Relaxed structures from a DFT study of Na on B's site in free-standing monolayer h-BN

They can include metastable forms and reference structures, such as a clean host or a free molecule. Learned potentials proposed many of the starting structures, and made any amorphous part.

A slab (B80N81Na, charge +1, net moment 3 μB), relaxed in HSE06:
162
Lattice="22.4557 0 0 -11.2278 19.4472 0 0 0 16" pbc="T T F"
N 9.98 5.762 6.644
B 11.228 6.483 6.644
N 11.228 7.923 6.65
B 9.982 0.002 6.694
B 12.474 0.002 6.688
N 7.484 1.442 6.749
N 9.98 1.442 6.68
N 12.476 1.442 6.677
N 14.973 1.442 6.742
B 8.734 2.163 6.698
B 11.228 2.163 6.666
B 13.722 2.163 6.696
N 8.732 3.602 6.678
N 11.228 3.602 6.652
N 13.724 3.602 6.681
B 7.487 4.323 6.701
B 9.981 4.323 6.654
B 12.475 4.323 6.657
B 14.969 4.323 6.708
N 7.485 5.761 6.68
N 12.476 5.762 6.65
N 14.971 5.762 6.695
B 6.24 6.483 6.702
B 8.734 6.483 6.655
B 13.722 6.483 6.668
B 16.216 6.483 6.723
N 3.744 7.924 6.734
N 6.238 7.922 6.684
N 8.733 7.923 6.654
N 13.723 7.923 6.672
N 16.218 7.922 6.713
B -4.992 8.644 6.731
B 2.497 8.646 6.744
B 4.993 8.644 6.7
B 7.487 8.643 6.668
B 9.981 8.642 6.657
B 12.475 8.642 6.667
B 14.969 8.643 6.695
N -4.991 10.083 6.728
N -2.495 10.084 6.742
N 0 10.084 6.74
N 2.496 10.084 6.718
N 4.991 10.083 6.692
N 7.487 10.084 6.679
N 9.981 10.085 6.68
N 12.475 10.085 6.692
N 14.97 10.084 6.71
B -6.238 10.802 6.728
B -3.743 10.804 6.735
B -1.248 10.805 6.735
B 1.248 10.805 6.721
B 3.744 10.804 6.702
B 6.239 10.802 6.691
B 8.734 10.802 6.695
B 11.228 10.802 6.705
B 13.722 10.802 6.719
N -3.743 12.244 6.739
N -1.247 12.245 6.723
N 1.248 12.245 6.709
N 3.743 12.244 6.703
N 6.238 12.243 6.714
N 8.735 12.246 6.741
B -2.494 12.964 6.731
B 0 12.965 6.712
B 2.495 12.964 6.705
B 4.99 12.962 6.719
N -2.495 14.406 6.734
N 0 14.406 6.706
N 2.496 14.406 6.708
N 4.99 14.405 6.747
B -1.247 15.126 6.716
B 1.247 15.126 6.703
B 3.741 15.125 6.732
N -1.247 16.567 6.711
N 1.248 16.567 6.7
N 3.742 16.567 6.746
B -2.492 17.287 6.736
B 0 17.288 6.697
B 2.493 17.287 6.717
N -2.494 18.728 6.727
N 0 18.728 6.687
N 2.494 18.728 6.713
B 7.492 0.002 6.768
B 14.964 0.002 6.753
B 6.241 2.163 6.793
B 16.215 2.164 6.789
N 6.236 3.601 6.757
N 16.22 3.601 6.762
B 4.994 4.323 6.795
B 17.462 4.323 6.805
N 2.498 5.767 6.846
N 4.99 5.76 6.754
N 17.466 5.761 6.772
B -3.747 6.488 6.793
B 1.251 6.49 6.843
B 3.748 6.487 6.775
N -3.744 7.924 6.76
N -1.248 7.924 6.793
N 1.249 7.924 6.783
B -2.497 8.646 6.764
B 0 8.646 6.772
N -6.238 12.243 6.753
N 11.228 12.246 6.758
N 13.722 12.246 6.765
B -7.483 12.958 6.786
B -4.989 12.962 6.758
B 7.484 12.959 6.753
B 9.981 12.961 6.786
B 12.475 12.961 6.799
N -7.482 14.4 6.849
N -4.989 14.405 6.785
N 7.483 14.401 6.818
B -6.232 15.119 6.841
B -3.74 15.124 6.764
B 6.233 15.12 6.807
N -3.741 16.567 6.774
B -4.982 17.286 6.834
B 4.983 17.286 6.807
N -4.984 18.727 6.839
N 4.985 18.727 6.818
B 5.009 0.003 6.926
B 17.447 0.002 6.911
N 4.987 1.441 6.888
N 17.469 1.441 6.88
B 18.71 2.162 6.95
N 3.742 3.599 6.89
N 18.714 3.599 6.895
B 2.507 4.337 6.931
B 19.949 4.337 6.938
N -2.498 5.767 6.858
N 0 5.767 6.901
B -1.25 6.49 6.851
N 9.982 14.408 6.877
N 12.474 14.408 6.889
B 8.726 15.109 6.909
B 11.228 15.122 6.945
B 13.73 15.108 6.93
N -6.233 16.564 6.891
N 6.234 16.564 6.862
B 3.746 2.163 6.952
B 0 4.342 7.02
N 8.719 16.549 7.043
B -7.467 17.276 7.013
B 7.468 17.276 6.992
N 7.463 18.723 7.044
N 2.489 1.437 7.133
N 19.967 1.436 7.129
N -1.256 3.622 7.067
N 1.256 3.623 7.066
N -8.719 16.549 7.06
N 11.228 16.574 7.125
N -7.462 18.724 7.06
B 2.538 0 7.234
B 19.917 -0.001 7.226
B -1.269 2.197 7.235
B 1.269 2.198 7.237
B -9.959 17.25 7.231
B 9.958 17.249 7.225
N 0 1.637 7.629
N -9.809 18.628 7.627
N 9.807 18.627 7.623
Na 11.225 19.443 9.356

A slab (B80N81Na, charge +1, net moment 1 μB), relaxed in HSE06:
162
Lattice="22.4557 0 0 -11.2278 19.4472 0 0 0 16" pbc="T T F"
N 9.978 5.761 6.639
B 8.731 6.481 6.647
B 11.226 6.481 6.641
N 8.731 7.921 6.647
N 11.226 7.922 6.646
N -1.246 12.245 6.645
N 1.25 12.245 6.646
B 0.002 12.966 6.643
N 0.002 14.407 6.648
B 9.981 0.001 6.683
B 12.475 0.002 6.695
N 7.48 1.44 6.743
N 9.978 1.441 6.676
N 12.475 1.441 6.689
B 8.731 2.161 6.693
B 11.226 2.162 6.669
B 13.72 2.163 6.716
N 8.729 3.6 6.673
N 11.226 3.601 6.655
N 13.722 3.601 6.696
B 7.484 4.321 6.693
B 9.978 4.321 6.651
B 12.473 4.322 6.663
B 14.966 4.323 6.722
N 4.987 5.758 6.739
N 7.482 5.759 6.67
N 12.473 5.761 6.651
N 14.969 5.762 6.697
B 6.237 6.481 6.687
B 13.72 6.482 6.666
B 16.214 6.484 6.714
N -3.745 7.925 6.72
N -1.248 7.924 6.745
N 1.248 7.923 6.738
N 3.743 7.922 6.702
N 6.237 7.92 6.667
N 13.721 7.922 6.663
N 16.216 7.922 6.69
B -2.497 8.646 6.71
B 0 8.646 6.716
B 2.497 8.645 6.699
B 4.991 8.643 6.674
B 7.485 8.641 6.659
B 9.979 8.641 6.654
B 12.473 8.641 6.661
B 14.968 8.642 6.676
B 17.463 8.644 6.692
N -4.991 10.083 6.678
N -2.495 10.084 6.673
N 0.001 10.084 6.67
N 2.496 10.084 6.666
N 4.991 10.083 6.667
N 7.486 10.083 6.676
N 9.98 10.083 6.684
N 12.474 10.082 6.688
N 14.969 10.082 6.685
B -3.743 10.804 6.671
B -1.247 10.805 6.66
B 1.249 10.805 6.657
B 3.744 10.804 6.665
B 6.239 10.803 6.683
B 8.733 10.801 6.702
B 11.227 10.799 6.71
B 13.722 10.799 6.706
B 16.217 10.801 6.689
N -6.237 12.242 6.715
N -3.742 12.244 6.672
N 3.746 12.246 6.674
N 6.24 12.245 6.719
B -4.989 12.961 6.707
B -2.494 12.965 6.66
B 2.497 12.966 6.664
B 4.992 12.964 6.715
N -4.989 14.404 6.742
N -2.494 14.406 6.67
N 2.499 14.407 6.681
B -3.74 15.124 6.715
B -1.246 15.126 6.66
B 1.249 15.127 6.667
B 3.744 15.126 6.733
N -3.742 16.566 6.739
N -1.247 16.567 6.671
N 1.25 16.568 6.681
B -2.493 17.287 6.703
B 0.001 17.288 6.673
B 2.495 17.288 6.722
N -2.496 18.727 6.708
N 0 18.728 6.677
N 2.496 18.729 6.73
B 7.489 0 6.756
B 14.967 0.003 6.785
N 14.971 1.442 6.773
B 6.237 2.161 6.789
B 16.213 2.165 6.819
N 6.233 3.598 6.752
N 16.217 3.602 6.782
B 4.99 4.321 6.788
B 17.458 4.326 6.815
N -2.5 5.77 6.842
N 2.495 5.764 6.828
N 17.463 5.763 6.767
B -1.252 6.491 6.822
B 1.249 6.489 6.815
B 3.745 6.485 6.752
B 18.706 6.489 6.773
N 8.735 12.244 6.759
N 11.228 12.243 6.769
N 13.722 12.242 6.757
B 7.486 12.96 6.773
B 9.982 12.958 6.805
B 12.476 12.956 6.803
B 14.973 12.955 6.765
N -7.481 14.397 6.835
N 4.994 14.407 6.758
B -6.232 15.117 6.818
B 6.237 15.122 6.836
N 3.746 16.568 6.763
B -4.983 17.284 6.814
B 4.987 17.287 6.841
N -4.989 18.726 6.829
B 5.003 0 6.922
B 17.452 0.006 6.948
N 4.983 1.439 6.887
N 17.467 1.444 6.912
N 3.738 3.596 6.887
N 18.71 3.604 6.908
B 2.502 4.333 6.923
B 19.945 4.341 6.937
N -0.001 5.768 6.881
N 7.487 14.404 6.85
N 9.984 14.404 6.9
N 12.476 14.401 6.897
B 8.732 15.111 6.939
B 13.732 15.102 6.929
N -6.234 16.562 6.877
N 6.24 16.567 6.9
N 4.99 18.729 6.859
B 3.741 2.16 6.951
B 18.705 2.169 6.964
B -0.002 4.344 7.013
B 11.231 15.115 6.954
B -7.468 17.273 7.009
B 7.476 17.281 7.022
N 2.483 1.433 7.126
N 19.963 1.446 7.115
N -1.259 3.627 7.069
N 1.25 3.617 7.06
N -8.716 16.543 7.062
N 8.729 16.556 7.067
N 11.234 16.565 7.108
N -7.47 18.721 7.057
N 7.475 18.728 7.072
B 2.528 -0.002 7.225
B 19.932 0.014 7.21
B 1.263 2.19 7.227
B 21.18 2.202 7.23
B 12.498 17.241 7.224
B 9.978 17.254 7.206
N -0.013 1.636 7.626
N -9.817 18.617 7.622
N 9.841 18.645 7.572
Na -11.227 19.445 9.361

A slab (B80N81Na, net moment 2 μB), relaxed in HSE06:
162
Lattice="22.4557 0 0 -11.2278 19.4472 0 0 0 16" pbc="T T F"
B 9.981 0 6.834
B 12.475 0 6.832
N 9.98 1.441 6.833
N 12.475 1.441 6.831
B 11.228 2.161 6.826
B 13.723 2.161 6.848
N 8.733 3.601 6.843
N 11.228 3.601 6.822
N 13.723 3.601 6.839
B 9.98 4.321 6.826
B 12.476 4.321 6.824
N 7.485 5.762 6.844
N 9.98 5.762 6.82
N 12.475 5.762 6.819
N 14.971 5.762 6.841
B 8.733 6.482 6.827
B 11.228 6.482 6.817
B 13.723 6.482 6.825
N 6.238 7.923 6.836
N 8.733 7.923 6.825
N 11.228 7.923 6.821
N 13.723 7.923 6.824
N 16.218 7.923 6.835
B -4.99 8.643 6.836
B -2.495 8.644 6.847
B 2.495 8.644 6.846
B 4.99 8.643 6.836
B 7.485 8.643 6.83
B 9.98 8.643 6.828
B 12.475 8.643 6.827
B 14.971 8.643 6.829
N -4.99 10.084 6.828
N -2.495 10.084 6.824
N 0 10.084 6.823
N 2.495 10.084 6.823
N 4.99 10.084 6.827
N 7.485 10.084 6.836
N 9.98 10.084 6.845
N 12.475 10.084 6.845
N 14.971 10.084 6.836
B -6.237 10.804 6.837
B -3.742 10.804 6.823
B -1.247 10.804 6.817
B 1.248 10.804 6.816
B 3.743 10.804 6.822
B 6.238 10.804 6.836
N -3.742 12.244 6.824
N -1.247 12.245 6.807
N 1.248 12.245 6.806
N 3.742 12.244 6.822
B -4.99 12.965 6.847
B -2.495 12.965 6.816
B 0 12.965 6.805
B 2.495 12.965 6.814
B 4.99 12.965 6.845
N -2.495 14.405 6.823
N 0 14.405 6.806
N 2.495 14.405 6.821
B -1.247 15.126 6.815
B 1.248 15.126 6.814
B 3.742 15.125 6.849
N -1.247 16.566 6.822
N 1.247 16.566 6.82
B -2.495 17.286 6.845
B 0 17.286 6.82
B 2.495 17.286 6.843
N 0 18.727 6.824
N 2.494 18.727 6.848
B 7.486 0 6.886
B 14.969 0 6.883
N 7.486 1.441 6.884
N 14.97 1.441 6.88
B 6.238 2.161 6.922
B 8.733 2.161 6.851
B 16.218 2.161 6.918
N 6.238 3.602 6.9
N 16.217 3.602 6.896
B 4.99 4.322 6.922
B 7.485 4.321 6.86
B 14.971 4.321 6.856
B 17.466 4.322 6.919
N -2.496 5.765 6.932
N 2.496 5.765 6.933
N 4.991 5.763 6.886
N 17.465 5.763 6.883
B -3.743 6.483 6.887
B -1.248 6.484 6.919
B 1.248 6.484 6.919
B 3.743 6.483 6.888
B 6.238 6.482 6.853
B 16.218 6.482 6.85
N -3.743 7.924 6.852
N -1.248 7.924 6.869
N 1.248 7.924 6.869
N 3.743 7.924 6.853
B 0 8.644 6.852
B 8.733 10.804 6.853
B 11.228 10.804 6.861
B 13.723 10.804 6.853
N -6.237 12.244 6.853
N 6.237 12.244 6.852
N 8.733 12.244 6.887
N 11.228 12.244 6.902
N 13.723 12.244 6.887
B -7.484 12.964 6.889
B 7.485 12.964 6.888
B 9.98 12.965 6.924
B 12.475 12.965 6.924
N -7.483 14.403 6.933
N -4.989 14.405 6.868
N 4.989 14.405 6.866
N 7.483 14.403 6.933
B -6.236 15.125 6.919
B -3.742 15.125 6.852
B 6.236 15.125 6.918
N -3.742 16.566 6.867
N 3.742 16.566 6.865
B -4.989 17.286 6.918
B 4.989 17.286 6.916
N -4.987 18.726 6.931
N -2.494 18.727 6.851
N 4.987 18.726 6.929
B 4.995 0 7
B 17.461 0 6.999
N 4.993 1.442 6.989
N 17.463 1.442 6.987
B 3.743 2.161 7.04
B 18.713 2.161 7.039
N 3.745 3.603 6.99
N 18.711 3.603 6.988
B -2.497 4.325 7
B 0 4.326 7.049
B 2.497 4.325 7.001
N 0 5.766 6.959
N 9.98 14.402 6.993
N 12.476 14.403 6.992
B -8.731 15.122 7.002
B 8.731 15.122 7.003
B 11.228 15.125 7.044
N -6.235 16.564 6.958
N 6.235 16.564 6.958
B -7.482 17.284 7.049
N -1.252 3.613 7.088
N 1.252 3.613 7.088
N -8.725 16.556 7.089
N 8.725 16.556 7.091
B 7.482 17.284 7.05
N -7.473 18.725 7.088
N 7.473 18.725 7.089
B 2.5 0.002 7.221
B 19.955 0.002 7.223
N 2.502 1.444 7.162
N 19.954 1.444 7.163
B -1.251 2.165 7.222
B 1.252 2.165 7.222
N 11.228 16.558 7.166
B -9.979 17.281 7.223
B 9.979 17.281 7.225
N 0 1.553 7.474
N -9.883 18.671 7.472
N 9.883 18.671 7.475
Na 0.001 0 9.195

A slab (B80N81Na), relaxed in HSE06:
162
Lattice="22.4557 0 0 -11.2278 19.4472 0 0 0 16" pbc="T T F"
B 6.233 6.479 6.839
B 8.729 6.483 6.831
B 11.224 6.485 6.842
N 1.247 7.919 6.835
N 3.741 7.918 6.81
N 6.235 7.921 6.797
N 8.73 7.924 6.799
N 11.225 7.926 6.813
N 13.72 7.926 6.832
N 16.215 7.925 6.846
B -4.991 8.643 6.833
B -2.495 8.642 6.832
B 0 8.64 6.821
B 2.494 8.64 6.801
B 4.988 8.641 6.786
B 7.483 8.645 6.785
B 9.978 8.646 6.797
B 12.473 8.646 6.813
B 14.968 8.644 6.826
N -4.989 10.083 6.806
N -2.494 10.082 6.798
N 0.002 10.081 6.784
N 2.496 10.081 6.769
N 4.991 10.083 6.762
N 7.485 10.086 6.77
N 9.979 10.088 6.788
N 12.474 10.087 6.805
N 14.97 10.085 6.81
B -6.236 10.802 6.809
B -3.741 10.802 6.798
B -1.245 10.802 6.785
B 1.249 10.802 6.771
B 3.744 10.804 6.762
B 6.238 10.807 6.766
B 8.733 10.81 6.785
B 11.227 10.809 6.806
B 13.722 10.805 6.814
N -6.234 12.242 6.821
N -3.739 12.242 6.801
N -1.244 12.243 6.783
N 1.25 12.243 6.769
N 3.745 12.245 6.765
N 6.241 12.249 6.778
N 11.229 12.25 6.837
N 13.724 12.246 6.841
N 8.736 12.252 6.808
B -4.986 12.961 6.826
B -2.491 12.962 6.801
B 0.003 12.963 6.784
B 2.498 12.965 6.776
B 4.993 12.968 6.784
B 7.488 12.974 6.813
N -2.49 14.403 6.828
N 0.004 14.404 6.807
N 2.498 14.406 6.802
N 4.993 14.408 6.82
B -1.243 15.124 6.833
B 1.251 15.125 6.82
B 3.745 15.128 6.83
B 9.983 0 6.915
B 12.475 0.001 6.914
B 14.967 0.002 6.948
N 9.979 1.441 6.921
N 12.472 1.442 6.926
B 8.732 2.161 6.925
B 11.226 2.162 6.916
B 13.719 2.163 6.939
N 6.234 3.598 6.937
N 8.729 3.602 6.902
N 11.224 3.603 6.901
N 13.717 3.605 6.927
B 4.983 4.315 6.939
B 7.481 4.321 6.895
B 9.977 4.323 6.883
B 12.471 4.324 6.898
B 14.965 4.325 6.933
N 2.491 5.755 6.921
N 4.986 5.756 6.877
N 7.481 5.761 6.852
N 9.976 5.764 6.851
N 12.471 5.765 6.868
N 14.965 5.766 6.897
N 17.46 5.767 6.93
B -1.25 6.481 6.922
B 1.244 6.478 6.903
B 3.737 6.476 6.866
B 13.719 6.485 6.864
B 16.214 6.485 6.889
B 18.709 6.485 6.912
N -3.745 7.925 6.854
N -1.248 7.922 6.853
B -7.481 12.959 6.856
B 9.983 12.975 6.852
B 12.476 12.968 6.875
N -7.475 14.397 6.918
N -4.983 14.401 6.865
N 7.49 14.414 6.865
N 9.986 14.416 6.926
B -6.229 15.118 6.924
B -3.736 15.122 6.865
B 6.241 15.133 6.87
B 8.737 15.141 6.942
N -3.735 16.562 6.906
N -1.243 16.564 6.866
N 1.25 16.566 6.856
N 3.743 16.567 6.874
N 6.238 16.57 6.932
B -2.489 17.285 6.898
B 0.004 17.286 6.874
B 2.497 17.287 6.881
B 4.991 17.29 6.923
N -2.49 18.725 6.923
N 0.001 18.727 6.902
N 2.493 18.728 6.914
B 7.493 -0.001 6.956
B 17.458 0.005 7.038
N 7.485 1.439 6.956
N 14.964 1.443 6.965
B 6.236 2.159 6.979
B 16.211 2.165 6.998
N 3.737 3.591 7.01
N 16.21 3.607 6.978
B 2.486 4.313 7.01
B 17.459 4.326 6.986
B 19.95 4.329 7.045
N -2.501 5.768 6.957
N -0.003 5.761 6.96
N 12.48 14.407 6.962
B -8.722 15.11 7.002
B 11.232 15.137 7.011
N -6.225 16.558 6.993
N 8.736 16.575 7.045
B -4.979 17.282 6.964
B 7.486 17.295 7.026
N -4.978 18.722 6.994
N 4.984 18.729 6.967
N 4.991 1.436 7.051
N 17.454 1.446 7.054
B 3.735 2.151 7.088
B 18.703 2.167 7.106
N -1.262 3.617 7.129
N 1.242 3.597 7.106
N 18.702 3.61 7.054
B -0.008 4.32 7.068
N -8.708 16.541 7.139
B -7.465 17.273 7.111
N 7.469 18.732 7.099
B -6.219 19.444 7.071
B 19.957 0.003 7.241
N 2.491 1.426 7.229
N 19.938 1.453 7.222
N 11.238 16.572 7.174
B 9.983 17.322 7.205
N -7.454 18.715 7.174
B 1.223 2.145 7.262
B 21.192 2.168 7.27
B 12.496 17.244 7.308
B -8.692 19.444 7.339
N 9.914 18.714 7.43
N -0.027 1.529 7.5
N -9.783 18.602 7.724
Na 22.336 0.02 9.238

A slab (B80N81Na, charge -1, net moment 1 μB), relaxed in r2SCAN+rVV10:
162
Lattice="22.4948 0 0 -11.2474 19.4811 0 0 0 16" pbc="T T F"
N -4.997 10.101 6.831
N -2.499 10.107 6.82
N 0 10.11 6.808
N 2.499 10.107 6.807
N 4.997 10.101 6.815
N 7.496 10.095 6.821
N 9.997 10.092 6.823
N 12.499 10.092 6.827
N 14.999 10.095 6.831
B -6.246 10.821 6.815
B -3.748 10.826 6.812
B -1.25 10.828 6.802
B 1.25 10.828 6.796
B 3.749 10.826 6.797
B 6.247 10.82 6.801
B 8.746 10.817 6.802
B 11.248 10.816 6.805
B 13.749 10.817 6.81
N -6.245 12.263 6.796
N -3.748 12.27 6.799
N -1.25 12.273 6.794
N 1.25 12.273 6.787
N 3.749 12.27 6.785
N 6.246 12.263 6.782
N 8.745 12.257 6.779
N 11.248 12.255 6.78
N 13.75 12.257 6.786
B -7.496 12.985 6.801
B -4.999 12.992 6.81
B -2.5 12.994 6.809
B 0 12.994 6.804
B 2.5 12.994 6.801
B 4.999 12.992 6.797
B 7.496 12.985 6.792
B 9.997 12.982 6.791
B 12.498 12.982 6.794
N -7.493 14.423 6.839
N -4.999 14.434 6.847
N -2.5 14.437 6.847
N 0 14.437 6.844
N 2.5 14.437 6.842
N 4.999 14.434 6.84
N 7.493 14.423 6.835
N 9.995 14.416 6.836
N 12.5 14.416 6.837
N -3.748 7.941 6.922
N -1.25 7.948 6.904
N 1.25 7.948 6.899
N 3.748 7.941 6.911
N 6.245 7.933 6.925
N 8.746 7.93 6.928
N 11.248 7.929 6.927
N 13.749 7.93 6.93
N 16.25 7.933 6.933
B -4.996 8.657 6.892
B -2.498 8.662 6.878
B 0 8.664 6.866
B 2.498 8.662 6.867
B 4.996 8.657 6.88
B 7.494 8.652 6.888
B 9.996 8.651 6.89
B 12.499 8.651 6.892
B 15.001 8.652 6.895
B -8.746 15.146 6.887
B 8.747 15.146 6.886
B 11.248 15.144 6.893
B -6.252 15.159 6.885
B -3.752 15.159 6.883
B -1.251 15.158 6.879
B 1.251 15.158 6.877
B 3.752 15.159 6.878
B 6.253 15.159 6.881
N 1.251 16.599 6.949
N 9.996 5.768 7.044
N 12.499 5.768 7.044
B -3.743 6.495 7.021
B -1.248 6.502 7.011
B 1.248 6.502 7.007
B 3.743 6.495 7.013
B 6.24 6.488 7.018
B 8.743 6.488 7.01
B 11.248 6.487 7.004
B 13.752 6.487 7.011
B 16.255 6.488 7.023
N -8.74 16.571 7.01
N -6.252 16.598 6.98
N -3.752 16.599 6.961
N -1.251 16.599 6.95
N 3.752 16.599 6.959
N 6.253 16.598 6.98
N 8.74 16.571 7.01
N 11.248 16.56 7.037
B -5.009 17.321 7.021
B -2.504 17.32 6.996
B 0 17.32 6.987
B 2.505 17.32 6.995
B 5.009 17.321 7.021
B 7.485 -0.001 7.125
B 9.994 -0.001 7.092
B 12.502 -0.001 7.092
B 15.01 -0.001 7.127
N 9.994 1.442 7.134
N 12.501 1.442 7.135
B 11.248 2.161 7.133
N 8.743 3.605 7.14
N 11.248 3.605 7.122
N 13.752 3.605 7.139
B 7.487 4.324 7.132
B 9.994 4.324 7.103
B 12.501 4.324 7.103
B 15.008 4.324 7.134
N -2.499 5.786 7.07
N 0 5.796 7.071
N 2.499 5.786 7.063
N 4.994 5.772 7.073
N 7.494 5.769 7.06
N 15.001 5.769 7.061
N 17.501 5.772 7.079
B -7.513 17.323 7.07
B 7.513 17.323 7.07
B 10.002 17.303 7.143
B 12.493 17.303 7.143
N -5.009 18.76 7.121
N -2.504 18.761 7.073
N 0 18.761 7.06
N 2.505 18.76 7.074
N 5.01 18.76 7.122
B 4.974 -0.001 7.213
B 17.521 -0.001 7.216
N 7.488 1.442 7.172
N 15.008 1.442 7.175
B 6.225 2.16 7.216
B 8.738 2.161 7.152
B 13.757 2.161 7.152
B 16.27 2.16 7.22
N 6.24 3.607 7.193
N 16.255 3.607 7.197
B -2.486 4.339 7.226
B 2.486 4.339 7.22
B 4.981 4.324 7.184
B 17.514 4.324 7.19
N -7.515 18.76 7.223
N 7.515 18.76 7.225
N 4.979 1.443 7.277
N 17.516 1.443 7.282
N -1.25 3.649 7.342
N 1.251 3.649 7.339
N 3.74 3.613 7.284
N 18.755 3.613 7.291
B 0 4.351 7.257
B 2.442 0.003 7.405
B 20.053 0.003 7.406
B 3.707 2.158 7.376
B 18.788 2.158 7.382
N -9.957 18.666 7.425
N 9.957 18.666 7.423
N 2.469 1.454 7.559
N 20.026 1.454 7.563
B -1.189 2.22 7.729
B 1.19 2.22 7.727
N 0.001 1.67 8.189
Na 11.247 19.231 9.221

A slab (B80N81Na, charge -1, net moment 1 μB), relaxed in HSE06:
162
Lattice="22.4557 0 0 -11.2278 19.4472 0 0 0 16" pbc="T T F"
N -3.742 7.928 6.831
N -1.248 7.935 6.809
N 1.248 7.935 6.809
N 3.742 7.928 6.832
B -4.987 8.642 6.827
B -2.494 8.648 6.804
B 2.494 8.648 6.805
B 4.987 8.642 6.828
B 7.481 8.636 6.843
B 9.979 8.634 6.847
B 12.477 8.634 6.847
B 14.974 8.636 6.842
B 0 8.65 6.793
N -4.989 10.084 6.807
N -2.495 10.091 6.785
N 0 10.094 6.776
N 2.495 10.091 6.787
N 4.989 10.084 6.808
N 7.483 10.077 6.824
N 9.979 10.074 6.83
N 12.477 10.074 6.829
N 14.973 10.077 6.822
B -6.236 10.802 6.818
B -3.742 10.808 6.8
B -1.248 10.811 6.786
B 1.248 10.811 6.786
B 3.742 10.808 6.802
B 6.236 10.801 6.82
B 8.731 10.797 6.83
B 11.228 10.796 6.832
B 13.725 10.797 6.828
N -6.235 12.241 6.831
N -3.742 12.249 6.817
N 3.742 12.249 6.819
N 6.235 12.241 6.833
N 8.73 12.234 6.843
N 11.228 12.231 6.847
N 13.726 12.234 6.841
N -1.248 12.252 6.805
N 1.248 12.252 6.806
B -4.991 12.969 6.843
B -2.496 12.971 6.829
B 0 12.972 6.823
B 2.496 12.971 6.83
B 4.991 12.968 6.845
N -2.494 5.776 6.935
N 0 5.786 6.939
N 2.495 5.776 6.936
N 4.985 5.76 6.949
N 7.48 5.756 6.933
N 9.978 5.755 6.916
N 12.477 5.755 6.916
N 14.975 5.756 6.933
N 17.471 5.76 6.949
B -3.737 6.484 6.901
B -1.246 6.491 6.888
B 1.246 6.491 6.888
B 3.737 6.484 6.902
B 6.229 6.475 6.909
B 8.728 6.474 6.901
B 11.228 6.473 6.895
B 13.728 6.474 6.901
B 16.227 6.475 6.909
N 6.234 7.918 6.853
N 8.73 7.915 6.859
N 11.228 7.914 6.859
N 13.725 7.915 6.859
N 16.221 7.918 6.853
B -7.484 12.961 6.856
B 7.484 12.96 6.858
B 9.979 12.956 6.868
B 12.476 12.956 6.866
N -7.481 14.395 6.905
N -4.991 14.408 6.887
N -2.496 14.411 6.87
N 0 14.411 6.862
N 2.496 14.41 6.87
N 4.991 14.407 6.889
N 7.481 14.395 6.906
N 9.977 14.386 6.925
N 12.479 14.386 6.924
B -6.242 15.13 6.93
B -3.746 15.131 6.904
B -1.249 15.131 6.887
B 1.249 15.131 6.888
B 3.746 15.131 6.905
B 6.242 15.13 6.932
N -1.249 16.57 6.931
N 1.249 16.57 6.931
B 0 17.289 6.947
B 7.47 -0.001 7.044
B 9.975 -0.001 6.992
B 12.48 -0.001 6.992
B 14.985 -0.001 7.043
N 9.976 1.439 6.999
N 12.479 1.439 6.998
B 8.721 2.156 7.013
B 11.228 2.156 6.987
B 13.734 2.156 7.012
N 8.727 3.597 6.988
N 11.228 3.596 6.966
N 13.729 3.597 6.988
B 7.473 4.314 6.991
B 9.976 4.314 6.955
B 12.48 4.314 6.955
B 14.982 4.314 6.99
B 8.731 15.116 6.961
B 11.228 15.113 6.978
B 13.724 15.116 6.959
N -6.243 16.567 7.005
N -3.747 16.569 6.958
N 3.747 16.569 6.958
N 6.243 16.567 7.006
B -5.001 17.29 7.013
B -2.501 17.289 6.964
B 2.501 17.289 6.964
B 5.001 17.29 7.013
N -2.501 18.728 7
N 0 18.728 6.977
N 2.501 18.728 7
N 7.473 1.439 7.054
N 14.983 1.439 7.053
B 6.213 2.156 7.098
B 16.243 2.156 7.097
N 6.228 3.599 7.056
N 16.228 3.599 7.054
B -2.481 4.332 7.093
B 0 4.346 7.127
B 2.482 4.332 7.094
B 4.972 4.315 7.053
B 17.484 4.315 7.052
N -8.726 16.539 7.066
N 8.726 16.539 7.066
N 11.228 16.526 7.108
B -7.501 17.292 7.093
B 7.501 17.292 7.093
N -5.003 18.728 7.073
N 5.003 18.728 7.072
B 4.963 0 7.16
B 17.493 0 7.159
N 4.969 1.442 7.186
N 17.487 1.442 7.184
N -1.248 3.646 7.217
N 1.248 3.646 7.217
N 3.732 3.606 7.16
N 18.724 3.607 7.158
B 9.984 17.269 7.194
B 12.471 17.27 7.192
N -7.505 18.729 7.207
N 7.505 18.729 7.206
B 3.699 2.156 7.28
B 18.757 2.156 7.277
B 2.437 0.007 7.38
B 20.019 0.007 7.38
N -9.943 18.638 7.442
N 9.943 18.637 7.446
N 2.464 1.46 7.488
N 19.993 1.46 7.485
B -1.189 2.23 7.634
B 1.189 2.231 7.636
N 0 1.698 8.113
Na 11.23 19.277 9.224
